Relaxed structures from a DFT study of Mo(acac)3 adsorbed on Mo(110)

They can include metastable forms and reference structures, such as a clean host or a free molecule. Learned potentials proposed many of the starting structures, and made any amorphous part.

A slab (C15H21Mo101O6, net moment 0.6 μB), relaxed in rev-vdW-DF2 with the first 50 atoms held:
143
Lattice="13.6343 0 0 -4.5448 12.8545 0 0 0 27.5" pbc="T T F"
Mo 0 0 6
Mo 2.727 0 6
Mo 5.454 0 6
Mo 8.181 0 6
Mo 10.907 0 6
Mo -0.909 2.571 6
Mo 1.818 2.571 6
Mo 4.545 2.571 6
Mo 7.272 2.571 6
Mo 9.998 2.571 6
Mo -1.818 5.142 6
Mo 0.909 5.142 6
Mo 3.636 5.142 6
Mo 6.363 5.142 6
Mo 9.089 5.142 6
Mo -2.727 7.713 6
Mo 0 7.713 6
Mo 2.727 7.713 6
Mo 5.454 7.713 6
Mo 8.181 7.713 6
Mo -3.636 10.284 6
Mo -0.909 10.284 6
Mo 1.818 10.284 6
Mo 4.545 10.284 6
Mo 7.272 10.284 6
Mo 0.909 1.286 8.226
Mo 3.636 1.286 8.226
Mo 6.363 1.286 8.226
Mo 9.089 1.286 8.226
Mo 11.816 1.286 8.226
Mo 0 3.856 8.226
Mo 2.727 3.856 8.226
Mo 5.454 3.856 8.226
Mo 8.181 3.856 8.226
Mo 10.907 3.856 8.226
Mo -0.909 6.427 8.226
Mo 1.818 6.427 8.226
Mo 4.545 6.427 8.226
Mo 7.272 6.427 8.226
Mo 9.999 6.427 8.226
Mo -1.818 8.998 8.226
Mo 0.909 8.998 8.226
Mo 3.636 8.998 8.226
Mo 6.363 8.998 8.226
Mo 9.089 8.998 8.226
Mo -2.727 11.569 8.226
Mo 0 11.569 8.226
Mo 2.727 11.569 8.226
Mo 5.454 11.569 8.226
Mo 8.181 11.569 8.226
Mo 13.624 0.004 10.425
Mo 1.83 2.608 10.444
Mo 7.277 2.562 10.45
Mo 9.097 5.146 10.443
Mo 8.173 7.703 10.443
Mo 7.257 10.229 10.437
Mo 1.813 10.289 10.445
Mo 2.704 0.029 10.46
Mo 5.439 0.001 10.451
Mo 8.189 0 10.452
Mo -0.89 2.554 10.471
Mo 4.541 2.578 10.461
Mo 10.019 2.562 10.464
Mo -1.8 5.122 10.461
Mo 0.931 5.139 10.462
Mo 6.369 5.13 10.455
Mo 3.649 5.165 10.459
Mo -0.013 7.714 10.454
Mo 2.715 7.72 10.455
Mo 5.44 7.7 10.469
Mo 10.893 7.733 10.465
Mo -0.929 10.297 10.46
Mo 4.537 10.28 10.46
Mo 9.988 10.295 10.469
Mo 6.375 12.838 10.46
Mo -0.946 6.444 12.543
Mo 6.393 1.298 12.581
Mo 9.09 1.283 12.587
Mo 8.186 3.831 12.591
Mo 5.488 3.878 12.59
Mo 10.876 3.859 12.579
Mo 4.558 6.423 12.571
Mo 7.291 6.383 12.577
Mo 9.969 6.405 12.583
Mo 1.827 6.46 12.621
Mo 0.91 9.031 12.559
Mo 3.608 9.006 12.585
Mo 6.335 8.963 12.604
Mo 8.082 11.517 12.608
Mo 0.026 11.572 12.556
Mo 2.718 11.573 12.597
Mo 5.382 11.585 12.587
Mo 0.939 1.337 12.651
Mo 3.671 1.294 12.66
Mo 11.838 1.287 12.73
Mo -0.015 3.932 12.706
Mo 2.764 3.866 12.697
Mo -1.818 9.005 12.667
Mo 9.081 8.963 12.726
Mo -2.742 11.6 12.657
H 4.188 0.641 14.52
H -1.042 8.841 14.562
O 1.19 1.635 14.711
C 2.472 2.16 14.681
O 0.193 4.118 14.702
H 1.26 6.737 14.694
H 5.833 9.172 14.716
C 7.965 9.819 14.745
C -3.085 9.88 14.681
O 7.75 11.191 14.696
Mo -4.459 12.704 14.652
C 1.484 4.519 14.795
O -2.934 11.277 14.751
O 12.152 1.236 14.908
C 2.564 3.592 14.938
C 9.261 9.26 14.963
H 11.341 3.771 15.17
C 3.549 1.278 15.251
H 9.943 2.672 15.316
C 6.776 9.114 15.34
C -1.889 9.168 15.27
H 3.472 3.952 15.422
C 1.672 5.908 15.351
H 9.294 8.3 15.482
H 2.717 6.135 15.592
H 6.981 8.059 15.555
H 4.297 1.853 15.812
C 10.865 3.007 15.825
H -2.181 8.251 15.797
H 3.091 0.501 15.883
H -1.362 9.855 15.949
C 11.813 1.876 16.003
H 1.046 6.013 16.255
H 6.471 9.64 16.263
H 10.605 3.485 16.777
O -4.353 12.622 16.754
C 12.288 1.527 17.269
C 13.199 0.507 17.597
H 11.886 2.105 18.099
C 13.508 0.222 19.043
H 0.954 0.337 19.217
H 8.713 12.029 19.269
H 12.958 0.878 19.727

A slab (C15H21Mo101O6, net moment 0.6 μB), relaxed in rev-vdW-DF2 with the first 50 atoms held:
143
Lattice="13.6343 0 0 -4.5448 12.8545 0 0 0 27.5" pbc="T T F"
Mo 0 0 6
Mo 2.727 0 6
Mo 5.454 0 6
Mo 8.181 0 6
Mo 10.907 0 6
Mo -0.909 2.571 6
Mo 1.818 2.571 6
Mo 4.545 2.571 6
Mo 7.272 2.571 6
Mo 9.998 2.571 6
Mo -1.818 5.142 6
Mo 0.909 5.142 6
Mo 3.636 5.142 6
Mo 6.363 5.142 6
Mo 9.089 5.142 6
Mo -2.727 7.713 6
Mo 0 7.713 6
Mo 2.727 7.713 6
Mo 5.454 7.713 6
Mo 8.181 7.713 6
Mo -3.636 10.284 6
Mo -0.909 10.284 6
Mo 1.818 10.284 6
Mo 4.545 10.284 6
Mo 7.272 10.284 6
Mo 0.909 1.286 8.226
Mo 3.636 1.286 8.226
Mo 6.363 1.286 8.226
Mo 9.089 1.286 8.226
Mo 11.816 1.286 8.226
Mo 0 3.856 8.226
Mo 2.727 3.856 8.226
Mo 5.454 3.856 8.226
Mo 8.181 3.856 8.226
Mo 10.907 3.856 8.226
Mo -0.909 6.427 8.226
Mo 1.818 6.427 8.226
Mo 4.545 6.427 8.226
Mo 7.272 6.427 8.226
Mo 9.999 6.427 8.226
Mo -1.818 8.998 8.226
Mo 0.909 8.998 8.226
Mo 3.636 8.998 8.226
Mo 6.363 8.998 8.226
Mo 9.089 8.998 8.226
Mo -2.727 11.569 8.226
Mo 0 11.569 8.226
Mo 2.727 11.569 8.226
Mo 5.454 11.569 8.226
Mo 8.181 11.569 8.226
Mo 2.722 0.006 10.445
Mo 9.989 2.575 10.426
Mo 3.641 5.133 10.45
Mo -1.805 5.18 10.444
Mo 5.462 7.717 10.443
Mo 4.538 10.275 10.443
Mo 3.622 12.8 10.438
Mo 10.897 0.012 10.469
Mo 13.614 0.013 10.46
Mo 1.803 2.572 10.451
Mo 4.554 2.571 10.452
Mo 7.284 2.554 10.46
Mo 12.703 2.6 10.46
Mo 0.906 5.15 10.461
Mo 6.384 5.134 10.464
Mo 9.108 5.125 10.471
Mo -2.704 7.711 10.462
Mo 0.014 7.737 10.459
Mo 2.734 7.701 10.455
Mo 8.199 7.693 10.461
Mo -0.92 10.291 10.455
Mo 1.804 10.271 10.47
Mo 7.257 10.304 10.465
Mo 9.985 10.285 10.454
Mo 0.901 12.851 10.46
Mo 9.053 9.015 12.542
Mo 8.991 1.234 12.609
Mo 0.935 1.289 12.556
Mo 3.628 1.29 12.597
Mo 6.291 1.302 12.587
Mo 2.758 3.869 12.581
Mo 5.455 3.854 12.587
Mo 1.853 6.449 12.589
Mo 4.551 6.403 12.591
Mo 7.241 6.43 12.579
Mo -1.808 9.031 12.621
Mo 0.923 8.995 12.571
Mo 3.656 8.955 12.578
Mo 6.334 8.977 12.583
Mo 2.699 11.534 12.604
Mo -2.725 11.603 12.558
Mo -0.027 11.577 12.585
Mo 11.801 1.317 12.657
Mo 0.037 3.866 12.659
Mo 8.203 3.858 12.73
Mo 10.938 3.909 12.65
Mo -0.871 6.438 12.697
Mo 9.984 6.504 12.705
Mo 5.446 11.535 12.726
Mo 8.182 11.576 12.667
H 0.553 3.212 14.52
H 8.969 11.449 14.568
O 8.662 0.912 14.699
Mo 10.09 2.423 14.652
O 11.193 4.208 14.709
C -1.159 4.734 14.681
O 10.195 6.689 14.702
H -2.374 9.309 14.695
H 2.198 11.749 14.715
C 4.33 12.394 14.748
C 6.913 12.451 14.683
O 11.612 0.992 14.75
C -2.149 7.091 14.795
O 8.523 3.811 14.909
C -1.069 6.165 14.938
C 5.625 11.832 14.964
H 7.708 6.355 15.162
C -0.082 3.851 15.251
H 6.322 5.244 15.321
C 3.139 11.69 15.341
C 8.108 11.737 15.273
H -0.16 6.527 15.421
C -1.962 8.48 15.351
H 5.656 10.871 15.481
H -0.917 8.708 15.593
H 3.343 10.635 15.557
H 0.667 4.427 15.809
C 7.243 5.589 15.824
H 7.819 10.802 15.77
H -0.541 3.076 15.885
C 8.202 4.466 16.001
H 8.615 12.412 15.979
H -2.589 8.585 16.255
H 2.833 12.218 16.263
O 10.216 2.358 16.752
H 6.987 6.07 16.775
C 8.704 4.141 17.262
C 9.619 3.126 17.592
H 8.323 4.739 18.089
C 9.969 2.878 19.035
H 11.056 2.974 19.171
H 9.703 1.843 19.301
H 9.455 3.567 19.716

A slab (C15H21Mo101O6, net moment 0.6 μB), relaxed in rev-vdW-DF2 with the first 50 atoms held:
143
Lattice="13.6343 0 0 -4.5448 12.8545 0 0 0 27.5" pbc="T T F"
Mo 0 0 6
Mo 2.727 0 6
Mo 5.454 0 6
Mo 8.181 0 6
Mo 10.907 0 6
Mo -0.909 2.571 6
Mo 1.818 2.571 6
Mo 4.545 2.571 6
Mo 7.272 2.571 6
Mo 9.998 2.571 6
Mo -1.818 5.142 6
Mo 0.909 5.142 6
Mo 3.636 5.142 6
Mo 6.363 5.142 6
Mo 9.089 5.142 6
Mo -2.727 7.713 6
Mo 0 7.713 6
Mo 2.727 7.713 6
Mo 5.454 7.713 6
Mo 8.181 7.713 6
Mo -3.636 10.284 6
Mo -0.909 10.284 6
Mo 1.818 10.284 6
Mo 4.545 10.284 6
Mo 7.272 10.284 6
Mo 0.909 1.286 8.226
Mo 3.636 1.286 8.226
Mo 6.363 1.286 8.226
Mo 9.089 1.286 8.226
Mo 11.816 1.286 8.226
Mo 0 3.856 8.226
Mo 2.727 3.856 8.226
Mo 5.454 3.856 8.226
Mo 8.181 3.856 8.226
Mo 10.907 3.856 8.226
Mo -0.909 6.427 8.226
Mo 1.818 6.427 8.226
Mo 4.545 6.427 8.226
Mo 7.272 6.427 8.226
Mo 9.999 6.427 8.226
Mo -1.818 8.998 8.226
Mo 0.909 8.998 8.226
Mo 3.636 8.998 8.226
Mo 6.363 8.998 8.226
Mo 9.089 8.998 8.226
Mo -2.727 11.569 8.226
Mo 0 11.569 8.226
Mo 2.727 11.569 8.226
Mo 5.454 11.569 8.226
Mo 8.181 11.569 8.226
Mo 13.624 0.002 10.45
Mo 7.225 2.54 10.438
Mo 1.82 2.58 10.443
Mo 4.538 2.561 10.443
Mo 9.096 5.133 10.426
Mo -2.695 7.738 10.443
Mo 4.552 10.281 10.445
Mo 2.714 0.003 10.455
Mo 10.905 0.009 10.451
Mo 9.978 2.577 10.46
Mo 12.71 2.588 10.464
Mo 3.66 5.135 10.464
Mo 6.377 5.136 10.469
Mo 0.884 5.152 10.461
Mo 11.794 5.154 10.471
Mo -0.009 7.733 10.462
Mo 2.732 7.701 10.454
Mo 5.473 7.698 10.46
Mo 8.216 7.701 10.46
Mo -3.627 10.283 10.461
Mo -0.891 10.304 10.459
Mo 1.829 10.275 10.455
Mo 7.277 10.27 10.451
Mo 0.902 12.838 10.47
Mo 3.635 12.846 10.46
Mo 1.846 6.398 12.542
Mo 6.339 1.248 12.604
Mo 9.128 1.223 12.586
Mo 0.884 1.283 12.591
Mo 3.588 1.29 12.578
Mo 11.814 1.286 12.587
Mo 8.165 3.746 12.61
Mo 0.013 3.828 12.58
Mo 2.716 3.822 12.583
Mo 10.037 6.473 12.649
Mo 0.937 9.019 12.621
Mo 3.667 9.011 12.558
Mo 6.357 9.024 12.556
Mo 2.744 11.546 12.585
Mo -2.718 11.61 12.589
Mo -0.008 11.581 12.572
Mo 5.461 11.563 12.597
Mo 8.182 11.603 12.581
Mo 5.425 3.838 12.726
Mo 10.901 3.878 12.73
Mo -0.832 6.439 12.704
Mo 4.551 6.43 12.667
Mo 7.306 6.424 12.657
Mo -1.821 9.038 12.697
Mo 9.086 9.036 12.659
H 8.299 9.304 14.523
H 4.157 7.124 14.565
H 6.71 0.85 14.717
C 6.605 3.075 14.749
O 7.97 3.333 14.701
Mo 8.921 5.181 14.652
C 5.798 5.529 14.683
O -0.726 6.698 14.701
O 10.237 6.815 14.706
C 10.306 8.199 14.68
H 1.39 8.575 14.692
O 7.064 6.138 14.751
C -0.776 8.049 14.795
O 10.754 4.169 14.909
C -2.009 8.76 14.938
C 5.644 4.108 14.964
H -0.208 4.253 15.141
C 6.339 1.718 15.342
H -0.792 2.577 15.329
C 4.728 6.418 15.272
C 0.472 8.687 15.35
C 9.115 8.919 15.252
H -1.969 9.737 15.422
H 4.726 3.817 15.48
H 5.275 1.558 15.555
H 0.34 9.747 15.593
C -0.77 3.568 15.816
H 3.949 5.836 15.781
H 9.409 9.818 15.809
H 8.54 8.229 15.889
C 11.488 4.102 15.996
H 5.198 7.13 15.968
H 6.936 1.605 16.265
H 0.781 8.129 16.252
H -0.223 3.501 16.765
O 8.829 5.295 16.753
C 11.026 4.49 17.256
C 9.764 5.016 17.588
H 11.726 4.348 18.078
C 9.433 5.3 19.029
H 9.174 6.364 19.141
H 8.542 4.722 19.32
H 10.259 5.054 19.706

A slab (C15H21Mo101O6), relaxed in rev-vdW-DF2 with the first 50 atoms held:
143
Lattice="13.6343 0 0 -4.5448 12.8545 0 0 0 27.5" pbc="T T F"
Mo 0 0 6
Mo 2.727 0 6
Mo 5.454 0 6
Mo 8.181 0 6
Mo 10.907 0 6
Mo -0.909 2.571 6
Mo 1.818 2.571 6
Mo 4.545 2.571 6
Mo 7.272 2.571 6
Mo 9.998 2.571 6
Mo -1.818 5.142 6
Mo 0.909 5.142 6
Mo 3.636 5.142 6
Mo 6.363 5.142 6
Mo 9.089 5.142 6
Mo -2.727 7.713 6
Mo 0 7.713 6
Mo 2.727 7.713 6
Mo 5.454 7.713 6
Mo 8.181 7.713 6
Mo -3.636 10.284 6
Mo -0.909 10.284 6
Mo 1.818 10.284 6
Mo 4.545 10.284 6
Mo 7.272 10.284 6
Mo 0.909 1.286 8.226
Mo 3.636 1.286 8.226
Mo 6.363 1.286 8.226
Mo 9.089 1.286 8.226
Mo 11.816 1.286 8.226
Mo 0 3.856 8.226
Mo 2.727 3.856 8.226
Mo 5.454 3.856 8.226
Mo 8.181 3.856 8.226
Mo 10.907 3.856 8.226
Mo -0.909 6.427 8.226
Mo 1.818 6.427 8.226
Mo 4.545 6.427 8.226
Mo 7.272 6.427 8.226
Mo 9.999 6.427 8.226
Mo -1.818 8.998 8.226
Mo 0.909 8.998 8.226
Mo 3.636 8.998 8.226
Mo 6.363 8.998 8.226
Mo 9.089 8.998 8.226
Mo -2.727 11.569 8.226
Mo 0 11.569 8.226
Mo 2.727 11.569 8.226
Mo 5.454 11.569 8.226
Mo 8.181 11.569 8.226
Mo 1.836 2.629 10.436
Mo 7.279 2.558 10.447
Mo 9.106 5.133 10.448
Mo 0.92 5.153 10.445
Mo -0.014 7.713 10.449
Mo 1.806 10.294 10.443
Mo 4.523 10.273 10.437
Mo 7.242 10.262 10.446
Mo -4.538 12.853 10.418
Mo 2.713 0.012 10.465
Mo 5.45 -0.001 10.456
Mo -0.899 2.564 10.468
Mo 4.553 2.57 10.461
Mo 10.015 2.556 10.462
Mo -1.802 5.123 10.464
Mo 6.385 5.13 10.455
Mo 3.659 5.155 10.469
Mo 2.713 7.719 10.454
Mo 5.444 7.687 10.462
Mo 8.175 7.722 10.47
Mo 10.9 7.726 10.454
Mo -0.928 10.296 10.457
Mo 9.979 10.301 10.484
Mo 3.66 12.848 10.463
Mo 6.381 12.83 10.461
Mo 1.004 1.325 12.595
Mo 3.709 1.267 12.587
Mo 6.382 1.286 12.6
Mo 9.084 1.285 12.577
Mo 2.759 3.888 12.612
Mo 5.497 3.856 12.581
Mo 8.187 3.855 12.581
Mo 4.532 6.407 12.556
Mo 7.33 6.369 12.617
Mo 10.058 6.406 12.565
Mo -0.885 6.459 12.589
Mo 1.795 6.466 12.572
Mo 9.096 8.935 12.632
Mo -1.842 8.999 12.589
Mo 0.886 9.023 12.59
Mo 3.556 8.996 12.571
Mo 6.267 8.954 12.619
Mo -0.007 11.563 12.585
Mo 2.73 11.564 12.594
Mo 11.826 1.279 12.659
Mo 0.018 3.893 12.726
Mo 10.918 3.865 12.667
Mo 5.431 11.545 12.715
Mo 8.138 11.54 12.656
Mo -2.748 11.557 12.74
O 7.604 8.302 14.222
Mo -0.051 0.159 14.64
H 10.179 3.947 14.614
O 12.095 1.634 14.727
O 1.412 1.664 14.669
C 1.211 3.041 14.713
C 12.265 3.024 14.681
H 3.352 3.707 14.654
O 7.81 11.303 14.727
C 6.418 8.612 14.844
C 6.396 11.269 14.807
C 5.854 9.918 14.879
O -3.031 11.655 14.942
C -0.075 3.62 14.96
H 5.983 6.522 15.181
C 2.413 3.735 15.296
C 11.079 3.74 15.29
H 4.846 9.892 15.308
H -1.828 9.305 15.371
H -0.608 10.584 15.397
H -0.087 4.58 15.48
H 2.209 4.782 15.552
H 10.61 0.389 15.677
H 11.365 4.709 15.715
C 5.817 7.504 15.66
H 4.736 7.651 15.794
H 4.717 12.101 15.882
C 5.812 12.195 15.864
C -1.467 10.175 15.957
H 10.631 3.095 16.063
C -2.552 11.189 16.074
H 2.747 3.178 16.189
O 13.481 0.33 16.734
H 6.292 7.48 16.658
H -1.128 9.826 16.94
H 6.207 11.914 16.86
C -3.014 11.596 17.327
C -4.01 12.549 17.61
H -2.527 11.132 18.183
C 0.211 0.033 19.041
H 0.368 1.111 19.204
H 8.236 12.688 19.232
H -3.724 12.322 19.755
